Relaxed structures from a DFT study of the reaction GaCH3(g) → GaCH3* (adsorption of a growth species) on clean GaAs(111)A-2×2

They can include metastable forms and reference structures, such as a clean host or a free molecule. Learned potentials proposed many of the starting structures, and made any amorphous part.

A slab (As48CGa46H12), relaxed in r2SCAN+rVV10 with the first 33 atoms held:
107
Lattice="13.834 0 0 6.917 11.9806 0 0 0 27.5" pbc="T T F"
H 6.917 0 6
H 3.458 1.997 6
H 10.375 1.997 6
H 13.834 3.994 6
H 3.459 5.99 6
H 10.376 5.99 6
H 6.917 7.987 6
H 10.376 9.984 6
H 17.293 9.984 6
As 0 0 7.53
As 6.917 0 7.53
As 3.458 1.997 7.53
As 10.375 1.997 7.53
As 6.917 3.994 7.53
As 13.834 3.994 7.53
As 3.459 5.99 7.53
As 10.376 5.99 7.53
As 6.917 7.987 7.53
As 13.834 7.987 7.53
As 10.376 9.984 7.53
As 17.293 9.984 7.53
Ga 2.306 0 8.345
Ga 9.223 0 8.345
Ga 5.764 1.997 8.345
Ga 12.681 1.997 8.345
Ga 2.306 3.994 8.345
Ga 9.223 3.994 8.345
Ga 5.764 5.99 8.345
Ga 12.681 5.99 8.345
Ga 9.223 7.987 8.345
Ga 16.14 7.987 8.345
Ga 5.764 9.984 8.345
Ga 12.681 9.984 8.345
As 2.355 -0.001 10.794
As 9.223 -0.001 10.766
As 5.729 1.949 10.793
As 12.659 2.05 10.797
As 2.306 3.993 10.766
As 9.281 4 10.793
As 12.657 5.947 10.794
As 5.74 6.032 10.797
As 9.223 7.986 10.767
As 16.198 7.979 10.793
As 5.742 9.93 10.793
As 12.647 10.03 10.797
Ga 8.056 2.02 11.538
Ga 14.974 9.957 11.543
Ga 18.475 11.979 11.542
Ga 1.148 1.98 11.574
Ga 4.628 3.993 11.571
Ga 8.063 5.976 11.572
Ga 14.978 6.002 11.569
Ga 11.545 7.983 11.573
Ga 8.064 9.997 11.569
Ga 4.602 0 11.728
Ga 11.533 4.002 11.728
Ga 4.615 7.98 11.727
As 11.54 0.003 13.999
As 1.168 2.013 14.034
As 8.058 2.016 13.992
As 4.586 4.002 14.03
As 8.076 6.017 14.032
As 14.987 5.973 14.026
As 11.507 7.983 14.032
As 8.084 9.975 14.026
As 14.98 9.975 14
As 4.589 0.004 14.159
As 11.536 4.014 14.159
As 4.618 7.974 14.158
Ga 0.019 0.001 14.805
Ga 6.935 0.003 14.799
Ga 10.363 1.982 14.799
Ga 6.904 4.016 14.799
Ga 13.824 7.971 14.804
Ga 17.282 10.004 14.81
Ga 13.858 3.985 14.945
Ga 17.269 5.974 14.941
Ga 6.941 7.999 14.942
Ga 10.37 9.958 14.945
Ga 3.452 2.027 14.953
Ga 10.354 6.012 14.953
As 10.344 1.932 17.29
As 6.893 4.037 17.305
As 13.81 7.934 17.311
As 17.257 10.05 17.314
As 6.977 11.976 17.311
As 13.905 11.974 17.29
As 14.153 4.01 17.435
Ga 9.312 4.092 17.442
As 3.322 5.703 17.432
Ga 12.57 5.789 17.418
Ga 5.656 6.175 17.401
Ga 16.228 7.882 17.44
As 7.232 7.961 17.433
As 10.201 9.716 17.434
Ga 9.456 11.978 17.403
Ga 5.639 1.969 17.466
Ga 12.732 2.109 17.453
As 3.283 2.264 17.459
As 10.235 6.279 17.459
Ga 5.813 9.857 17.464
Ga 12.556 9.995 17.453
Ga 9.219 0.006 18.329
C 9.216 0.014 20.288
H 10.241 0.036 20.662
H 8.685 0.891 20.658
H 15.639 11.097 20.664

A slab (As48CGa46H12, net moment 1 μB), relaxed in r2SCAN+rVV10 with the first 33 atoms held:
107
Lattice="13.834 0 0 6.917 11.9806 0 0 0 27.5" pbc="T T F"
H 6.917 0 6
H 3.458 1.997 6
H 10.375 1.997 6
H 13.834 3.994 6
H 3.459 5.99 6
H 10.376 5.99 6
H 6.917 7.987 6
H 10.376 9.984 6
H 17.293 9.984 6
As 0 0 7.53
As 6.917 0 7.53
As 3.458 1.997 7.53
As 10.375 1.997 7.53
As 6.917 3.994 7.53
As 13.834 3.994 7.53
As 3.459 5.99 7.53
As 10.376 5.99 7.53
As 6.917 7.987 7.53
As 13.834 7.987 7.53
As 10.376 9.984 7.53
As 17.293 9.984 7.53
Ga 2.306 0 8.345
Ga 9.223 0 8.345
Ga 5.764 1.997 8.345
Ga 12.681 1.997 8.345
Ga 2.306 3.994 8.345
Ga 9.223 3.994 8.345
Ga 5.764 5.99 8.345
Ga 12.681 5.99 8.345
Ga 9.223 7.987 8.345
Ga 16.14 7.987 8.345
Ga 5.764 9.984 8.345
Ga 12.681 9.984 8.345
As 2.355 0 10.795
As 9.223 0 10.766
As 5.728 1.949 10.793
As 12.659 2.05 10.797
As 2.305 3.994 10.766
As 9.282 4.001 10.794
As 12.656 5.947 10.795
As 5.74 6.033 10.797
As 9.223 7.987 10.766
As 16.198 7.981 10.793
As 5.74 9.93 10.793
As 12.647 10.03 10.797
Ga 8.055 2.021 11.538
Ga 14.974 9.959 11.544
Ga 18.474 11.979 11.543
Ga 1.148 1.982 11.574
Ga 4.627 3.993 11.57
Ga 8.063 5.977 11.572
Ga 14.977 6.004 11.568
Ga 11.544 7.984 11.572
Ga 8.062 9.998 11.568
Ga 4.602 0 11.73
Ga 11.533 4.001 11.731
Ga 4.615 7.98 11.729
As 11.543 -0.001 13.998
As 1.17 2.013 14.033
As 8.063 2.009 13.99
As 4.588 4 14.027
As 8.077 6.013 14.03
As 14.991 5.97 14.022
As 11.506 7.982 14.029
As 8.086 9.969 14.022
As 14.982 9.972 14
As 4.589 0.003 14.16
As 11.536 4.014 14.161
As 4.619 7.973 14.159
Ga 6.937 0.002 14.8
Ga 10.364 1.979 14.801
Ga 6.907 4.009 14.79
Ga 13.825 7.967 14.796
Ga 17.283 10.004 14.814
Ga 6.94 11.978 14.797
Ga 13.86 3.989 14.945
Ga 17.269 5.973 14.94
Ga 6.943 7.999 14.94
Ga 10.367 9.957 14.944
Ga 3.452 2.029 14.951
Ga 10.354 6.014 14.951
As 10.344 1.931 17.294
As 6.893 4.034 17.293
As 13.81 7.929 17.298
As 17.256 10.049 17.315
As 6.979 11.972 17.299
As 13.904 11.972 17.294
Ga 12.733 2.11 17.433
As 14.155 4.01 17.438
Ga 9.313 4.095 17.426
As 3.32 5.698 17.434
Ga 12.568 5.786 17.413
Ga 5.653 6.176 17.394
Ga 16.228 7.88 17.421
As 7.234 7.96 17.434
As 10.197 9.713 17.436
Ga 12.553 9.991 17.438
Ga 9.457 11.978 17.388
Ga 5.635 1.968 17.461
As 3.281 2.266 17.454
As 10.234 6.283 17.454
Ga 5.813 9.856 17.46
Ga 9.218 0.006 18.33
C 9.215 0.011 20.29
H 10.239 0.034 20.664
H 8.684 0.889 20.659
H 15.638 11.094 20.665
